Relaxed surfaces of Hf3Sc2N4 (Immm)

Miller indices refer to the conventional cell with roughly a = 3.2 Å, b = 4.5 Å, c = 16.0 Å. A slab's termination, or an adsorbate's site, needn't be the most stable one. Unless it was free, the lattice is the bulk crystal's, which may come from another functional.

A (105) slab (15 Hf, 20 N and 10 Sc atoms), relaxed in r2SCAN:
45
Lattice="4.4297 0 0 -2.2148 11.3859 0 0 0 24.2511" pbc="T T F"
N 0 2.298 7.52
N 2.215 4.597 7.481
N 2.215 9.078 7.549
Hf 0 4.429 7.569
N 0 11.342 7.611
Sc 0 0.053 7.669
Sc 2.215 2.28 7.653
Hf 2.215 6.829 7.678
Hf 0 9.237 7.692
N 0 0.035 9.832
Hf 0 2.309 9.801
N 2.215 2.307 9.838
N 2.215 6.893 9.846
N 0 9.162 9.813
Sc 2.215 0.067 9.877
Hf 2.215 4.59 9.861
Hf 0 6.919 9.908
Sc 2.215 9.154 9.896
Hf 0 0.02 12.047
N 2.215 0.056 12.118
Hf 2.215 2.349 12.126
N 2.215 4.642 12.133
N 0 6.895 12.136
Sc 2.215 6.91 12.118
Sc 0 9.174 12.133
N 2.215 9.19 12.115
Hf 0 4.678 12.204
Hf 2.215 9.165 14.343
Hf 2.215 0.108 14.39
Hf 0 2.389 14.45
N 2.215 2.392 14.413
Sc 2.215 4.631 14.374
N 0 4.663 14.419
Sc 0 6.93 14.355
N 2.215 6.922 14.438
N 0 9.191 14.405
Sc 2.215 2.418 16.598
Sc 0 4.646 16.582
N 2.215 4.742 16.64
Hf 2.215 6.847 16.559
Hf 0 9.255 16.574
Hf 0 0.27 16.682
N 0 2.4 16.731
N 0 7.006 16.702
N 2.215 0.101 16.77

A (011) slab (9 Hf, 12 N and 6 Sc atoms), relaxed in r2SCAN:
27
Lattice="3.2077 0 0 1.6038 8.3807 0 0 0 26.9086" pbc="T T F"
Hf 3.208 7.26 7.618
N 1.604 5.846 7.845
Sc 3.208 4.241 8.355
N 1.604 2.704 8.742
Hf 3.208 1.237 9.136
N 3.208 7.944 9.574
Sc 1.604 6.386 10.063
N 3.207 4.821 10.435
Hf 1.604 3.376 10.903
Hf 1.604 0.084 11.766
N 1.604 7.025 12.161
Sc 3.208 5.46 12.6
N 1.604 3.908 13.043
Hf 3.208 2.341 13.454
N 1.604 0.774 13.866
Sc 1.604 7.604 14.308
N 3.208 6.038 14.748
Hf 1.604 4.599 15.143
Hf 1.604 1.307 16.006
N 1.604 8.243 16.474
Sc 3.208 6.678 16.846
N 1.604 5.12 17.335
Hf 3.208 3.446 17.773
N 1.604 1.979 18.166
Sc 3.208 0.442 18.553
N 3.208 7.217 19.063
Hf 1.604 5.803 19.29

A (010) slab (15 Hf, 20 N and 10 Sc atoms), relaxed in r2SCAN:
45
Lattice="3.2077 0 0 0 16.1655 0 0 0 23.8593" pbc="T T F"
N 1.604 4.985 7.438
N 1.604 11.181 7.438
N 1.604 1.615 7.497
Sc 0 3.149 7.515
Sc 0 13.016 7.515
N 1.604 14.55 7.497
Hf 0 6.373 7.58
Hf 0 9.793 7.58
Hf 0 0 7.795
Hf 1.604 1.738 9.74
N 0 3.259 9.669
Sc 1.604 4.832 9.723
N 0 6.447 9.702
N 0 9.718 9.702
Sc 1.604 11.333 9.723
N 0 12.907 9.669
Hf 1.604 14.428 9.74
Hf 1.604 8.083 9.835
Hf 0 0 11.93
N 1.604 1.619 11.93
Sc 0 3.252 11.93
N 1.604 4.832 11.93
Hf 0 6.349 11.93
Hf 0 9.817 11.93
N 1.604 11.333 11.93
Sc 0 12.913 11.93
N 1.604 14.547 11.93
Hf 1.604 8.083 14.024
Hf 1.604 1.738 14.119
Sc 1.604 4.832 14.136
Sc 1.604 11.333 14.136
Hf 1.604 14.428 14.119
N 0 3.259 14.19
N 0 6.447 14.157
N 0 9.718 14.157
N 0 12.907 14.19
Hf 0 0 16.064
Sc 0 3.149 16.344
Hf 0 6.373 16.28
Hf 0 9.793 16.28
Sc 0 13.016 16.344
N 1.604 1.615 16.362
N 1.604 4.985 16.422
N 1.604 11.181 16.422
N 1.604 14.55 16.362

A (107) slab (18 Hf, 24 N and 12 Sc atoms), relaxed in r2SCAN:
54
Lattice="4.4297 0 0 -2.2148 13.8337 0 0 0 25.8829" pbc="T T F"
N 2.215 7.829 7.478
Sc 0 7.881 7.509
N 0 9.946 7.799
Hf 2.215 9.888 7.88
Hf 0 12.096 8.384
N 2.215 0.461 8.631
Hf 0 0.553 8.795
N 0 2.633 9.068
Sc 2.215 2.689 9.14
N 2.215 4.89 9.407
Sc 0 4.837 9.484
Hf 2.215 7.055 9.474
N 0 7.14 9.584
Hf 0 9.464 10.121
N 0 11.733 10.524
Hf 2.215 11.745 10.582
N 0 0.125 10.88
Sc 2.215 0.119 10.965
N 2.215 2.34 11.288
Sc 0 2.353 11.347
Hf 2.215 4.533 11.615
N 0 4.591 11.623
Hf 0 6.837 11.961
N 0 9.091 12.331
Hf 2.215 9.109 12.405
Sc 0 11.334 12.737
N 2.215 11.321 12.748
N 0 13.593 13.135
Sc 2.215 13.58 13.146
Hf 2.215 1.972 13.478
N 0 1.99 13.552
Hf 0 4.243 13.922
N 0 6.49 14.26
Hf 2.215 6.547 14.268
Sc 0 8.727 14.536
N 2.215 8.741 14.595
Sc 2.215 10.962 14.918
N 0 10.956 15.002
Hf 0 13.17 15.301
N 2.215 13.181 15.359
Hf 0 1.617 15.762
N 0 3.941 16.299
Hf 2.215 4.026 16.409
Sc 0 6.244 16.399
N 2.215 6.191 16.476
Sc 2.215 8.392 16.743
N 0 8.448 16.814
Hf 0 10.528 17.088
N 2.215 10.619 17.252
Hf 2.215 12.818 17.499
Hf 2.215 1.193 18.002
N 0 1.135 18.084
Sc 0 3.2 18.374
N 2.215 3.251 18.405

A (012) slab (18 Hf, 24 N and 12 Sc atoms), relaxed in r2SCAN:
54
Lattice="3.2077 0 0 0 18.434 0 0 0 26.9448" pbc="T T F"
Hf 0 9.65 7.647
N 1.604 8.364 8.225
N 0 13.497 8.208
Sc 0 17.726 8.251
Hf 1.604 12.299 8.496
N 1.604 16.414 8.899
Sc 0 6.96 9.118
N 0 10.783 9.384
Hf 1.604 1.779 9.475
Hf 0 15.014 9.555
N 1.604 5.606 9.835
N 0 0.412 10.109
Sc 1.604 9.413 10.252
Hf 0 4.298 10.569
Sc 1.604 17.391 10.895
N 0 8.018 11.015
Hf 0 11.877 11.347
N 1.604 2.826 11.358
N 0 15.99 11.655
Hf 1.604 6.742 11.83
Sc 0 1.429 12.111
N 1.604 10.601 12.102
Hf 1.604 14.528 12.303
Sc 0 9.189 12.937
N 1.604 18.42 12.876
N 0 13.122 13.171
Hf 1.604 3.81 13.387
Hf 0 17.116 13.558
N 1.604 7.804 13.773
Sc 1.604 11.737 14.008
N 0 2.506 14.069
Hf 0 6.398 14.642
Sc 1.604 1.063 14.833
N 0 10.325 14.843
Hf 0 14.184 15.115
N 1.604 4.935 15.29
Hf 1.604 9.049 15.598
N 0 18.1 15.586
N 1.604 12.908 15.929
Sc 0 3.535 16.05
Hf 1.604 16.628 16.376
Sc 0 11.513 16.693
N 1.604 2.08 16.836
N 0 15.32 17.11
Hf 1.604 5.912 17.389
Hf 0 0.713 17.469
N 1.604 10.143 17.561
Sc 1.604 13.966 17.826
N 0 4.512 18.046
Hf 0 8.627 18.449
Sc 1.604 3.2 18.694
N 1.604 7.429 18.737
N 0 12.562 18.719
Hf 1.604 11.276 19.298

A (037) slab (27 Hf, 36 N and 18 Sc atoms), relaxed in r2SCAN with the first 31 atoms held:
81
Lattice="3.2077 0 0 1.6038 28.781 0 0 0 26.8334" pbc="T T F"
N 1.604 26.917 11.299
Sc 3.208 2.042 11.43
Sc 3.208 9.889 11.671
N 3.208 13.795 11.802
Hf 3.208 17.802 11.869
N 3.208 21.64 12.044
Hf 3.208 25.551 12.173
N 1.604 0.68 12.302
Hf 1.604 4.518 12.476
N 1.604 8.525 12.543
Sc 1.604 12.431 12.674
Sc 1.604 20.278 12.915
N 1.604 24.184 13.046
Hf 1.604 28.191 13.113
N 3.208 3.248 13.288
Hf 3.208 7.159 13.417
N 3.208 11.069 13.546
Hf 3.208 14.907 13.72
N 3.208 18.914 13.787
Sc 3.208 22.82 13.919
Sc 1.604 1.886 14.159
N 1.604 5.792 14.29
Hf 1.604 9.799 14.357
N 1.604 13.638 14.532
Hf 1.604 17.548 14.661
N 1.604 21.458 14.79
N 3.208 0.522 15.031
Hf 1.604 25.296 14.964
Sc 3.208 4.428 15.163
Sc 3.208 12.275 15.403
N 3.208 16.181 15.534
Hf 1.604 20.408 7.608
Sc 1.604 28.357 7.77
N 1.604 24.256 7.987
N 3.208 19.15 8.25
Hf 3.208 23.067 8.309
N 3.208 27.108 8.553
Hf 1.604 2.139 8.75
Sc 1.604 10.045 8.998
N 1.604 5.941 9.191
Sc 1.604 17.805 9.203
N 1.604 21.648 9.291
Hf 1.604 25.797 9.307
N 3.208 0.859 9.519
Hf 3.208 4.768 9.58
N 3.208 8.784 9.773
Hf 3.208 12.612 10.02
N 3.208 16.488 10.038
Sc 3.208 20.368 10.211
Sc 3.208 28.266 10.44
Hf 1.604 7.462 10.519
N 1.604 3.358 10.571
N 1.604 11.291 10.762
Hf 1.604 15.248 10.901
N 1.604 19.013 11.024
Hf 1.604 22.877 11.228
Hf 3.208 20.221 15.605
N 3.208 24.086 15.809
Hf 3.208 27.85 15.932
N 1.604 3.026 16.071
Hf 1.604 6.855 16.314
N 1.604 10.959 16.263
Sc 1.604 14.832 16.393
Sc 1.604 22.731 16.622
Hf 3.208 1.705 16.814
N 1.604 26.61 16.795
N 3.208 5.533 17.06
Hf 3.208 9.549 17.254
N 3.208 13.458 17.314
Hf 3.208 17.302 17.526
N 3.208 21.45 17.542
N 1.604 8.376 17.643
Sc 3.208 25.293 17.63
Sc 1.604 4.272 17.835
Hf 1.604 12.178 18.084
N 1.604 15.991 18.28
Hf 1.604 20.031 18.524
N 1.604 23.948 18.584
N 3.208 18.842 18.846
Sc 3.208 14.741 19.063
Hf 3.208 22.69 19.226

A (107) slab (36 Hf, 48 N and 24 Sc atoms), relaxed in r2SCAN:
108
Lattice="8.8593 0 0 -2.2148 13.8337 0 0 0 26.245" pbc="T T F"
Hf -0.002 0.217 7.636
N 0 2.23 7.845
Hf 2.335 2.389 8.026
N 4.429 2.428 7.952
Hf 6.521 2.387 8.025
N 6.645 4.448 8.299
Sc -0.001 4.482 8.348
N 2.212 4.45 8.298
Sc 4.429 4.57 8.415
N -0.001 6.741 8.56
N 4.429 6.783 8.621
Sc 2.214 6.702 8.713
Sc 6.644 6.705 8.716
Hf 0.004 8.811 8.923
N 2.202 9.005 8.909
N 6.655 9.007 8.924
Hf 4.426 8.845 9.024
Hf 6.659 11.145 9.449
Hf 2.201 11.147 9.5
N 6.646 13.445 9.665
N 2.213 13.382 9.759
Hf 0.052 13.469 9.773
Hf 4.374 13.463 9.771
Sc -0.001 1.884 10.148
N 2.252 1.875 10.067
N 6.607 1.871 10.065
Sc 4.429 1.861 10.17
N -0.001 4.107 10.467
N 4.429 4.156 10.532
Sc 2.221 4.166 10.553
Sc 6.637 4.166 10.552
Hf 0 6.353 10.814
N 2.203 6.369 10.866
Hf 4.429 6.405 10.88
N 6.655 6.37 10.866
Hf 2.13 8.605 11.272
Hf 6.727 8.611 11.271
N 2.205 10.871 11.638
N 6.653 10.876 11.616
Hf -0.002 10.949 11.721
Hf 4.429 10.912 11.678
Sc 6.646 13.121 11.939
N 0.004 13.121 11.977
Sc 2.21 13.122 12.041
N 4.425 13.109 11.968
N 0 1.518 12.341
Sc 2.218 1.509 12.365
N 4.429 1.542 12.379
Sc 6.642 1.509 12.355
Hf 0.001 3.717 12.639
N 2.208 3.747 12.739
Hf 4.429 3.749 12.682
N 6.652 3.748 12.739
Hf 2.14 6.022 13.123
Hf 6.719 6.026 13.122
N 2.207 8.3 13.506
N 6.652 8.301 13.506
Hf -0.001 8.332 13.606
Hf 4.431 8.3 13.563
N 0 10.53 13.904
Sc 2.218 10.539 13.89
N 4.43 10.506 13.866
Sc 6.642 10.539 13.88
Sc 4.434 12.76 14.204
Sc -0.002 12.761 14.306
N 2.22 12.773 14.277
N 6.64 12.761 14.268
Hf 0.002 1.099 14.524
Hf 4.43 1.136 14.567
N 2.207 1.172 14.629
N 6.654 1.177 14.607
Hf 2.133 3.437 14.974
Hf 6.729 3.443 14.973
Hf 4.431 5.644 15.365
Hf 0 5.695 15.431
N 2.204 5.678 15.379
N 6.656 5.679 15.379
Sc 2.222 7.882 15.693
N 4.43 7.893 15.713
Sc 6.638 7.882 15.692
N 0.001 7.941 15.778
Sc 0.001 10.164 16.097
Sc 4.43 10.187 16.075
N 2.252 10.177 16.18
N 6.608 10.173 16.178
Hf 2.27 12.419 16.474
Hf 6.592 12.413 16.472
N 4.432 12.5 16.486
N -0.001 12.437 16.58
Hf 6.658 0.901 16.745
Hf 2.2 0.904 16.796
Hf 4.433 3.203 17.221
N 2.204 3.041 17.321
N 6.658 3.043 17.336
Hf -0.004 3.237 17.322
Sc 2.215 5.343 17.529
Sc 6.646 5.347 17.532
N 4.43 5.266 17.624
N 0.001 5.308 17.685
Sc 4.43 7.478 17.83
Sc 0.001 7.567 17.897
N 2.214 7.6 17.946
N 6.647 7.598 17.947
Hf 2.338 9.662 18.22
Hf 6.524 9.66 18.219
N 4.431 9.62 18.293
N 0 9.818 18.4
Hf 0.002 11.831 18.609

A (103) slab (24 Hf, 32 N and 16 Sc atoms), relaxed in r2SCAN:
72
Lattice="4.4297 0 0 0 18.8129 0 0 0 26.0251" pbc="T T F"
Hf 0 18.466 7.637
Hf 0 6.886 8.02
N 2.215 6.964 8.033
N 0 16.497 8.032
Hf 2.215 16.396 8.17
N 0 4.915 8.552
N 2.215 14.35 8.632
Sc 2.215 4.894 8.697
Sc 0 14.35 8.752
N 2.215 2.742 9.207
Sc 0 2.826 9.234
N 0 12.171 9.229
Sc 2.215 12.251 9.292
N 0 0.576 9.596
Hf 2.215 0.687 9.7
N 2.215 10.048 9.719
Hf 0 10.163 9.759
Hf 2.215 7.829 10.051
Hf 0 17.133 10.334
Hf 0 5.513 10.773
N 2.215 5.542 10.767
Hf 2.215 14.935 10.836
N 0 14.932 10.862
N 0 3.32 11.345
Sc 2.215 3.342 11.383
Sc 0 12.783 11.432
N 2.215 12.754 11.405
Sc 0 1.132 11.903
N 2.215 1.112 11.874
N 0 10.541 11.879
Sc 2.215 10.55 11.935
N 2.215 8.354 12.384
Hf 0 8.399 12.474
N 0 17.77 12.487
Hf 2.215 17.822 12.543
Hf 2.215 6.134 12.95
Hf 0 15.522 13.075
Hf 0 3.835 13.483
N 2.215 3.887 13.538
N 0 13.303 13.641
Hf 2.215 13.257 13.551
Sc 2.215 1.711 14.122
Sc 0 11.106 14.09
N 2.215 11.116 14.146
N 0 1.731 14.151
N 0 8.903 14.62
Sc 2.215 8.874 14.593
Sc 0 18.314 14.642
N 2.215 18.336 14.68
Hf 0 6.722 15.189
N 2.215 6.724 15.163
N 0 16.115 15.258
Hf 2.215 16.143 15.252
Hf 2.215 4.524 15.691
Hf 0 13.828 15.974
Hf 0 2.157 16.325
Hf 2.215 11.494 16.266
N 0 11.608 16.306
N 2.215 2.268 16.429
Sc 0 9.405 16.733
Sc 2.215 0.017 16.791
N 0 0.102 16.818
N 2.215 9.485 16.796
Sc 2.215 7.306 17.273
Sc 0 16.762 17.328
N 0 7.306 17.394
N 2.215 16.741 17.474
Hf 0 5.261 17.855
N 2.215 5.159 17.993
N 0 14.692 17.992
Hf 2.215 14.77 18.005
Hf 2.215 3.19 18.388
